Relaxed surfaces of Hf2SeBr2 (P63/mmc)

Miller indices refer to the conventional cell with roughly a = 3.5 Å, c = 21.2 Å. A slab's termination, or an adsorbate's site, needn't be the most stable one. Unless it was free, the lattice is the bulk crystal's, which may come from another functional.

A (0001) slab (4 Br, 4 Hf and 2 Se atoms), relaxed in r2SCAN+D4:
10
Lattice="3.5141 0 0 -1.7571 3.0433 0 0 0 32.7805" pbc="T T F"
Br 1.757 1.014 7.5
Hf 0 0 9.341
Se 1.757 1.014 11.101
Hf 0 0 12.861
Br 1.757 1.014 14.702
Br 0 2.029 18.079
Hf 0 0 19.92
Se 0 2.029 21.68
Hf 0 0 23.44
Br 0 2.029 25.281
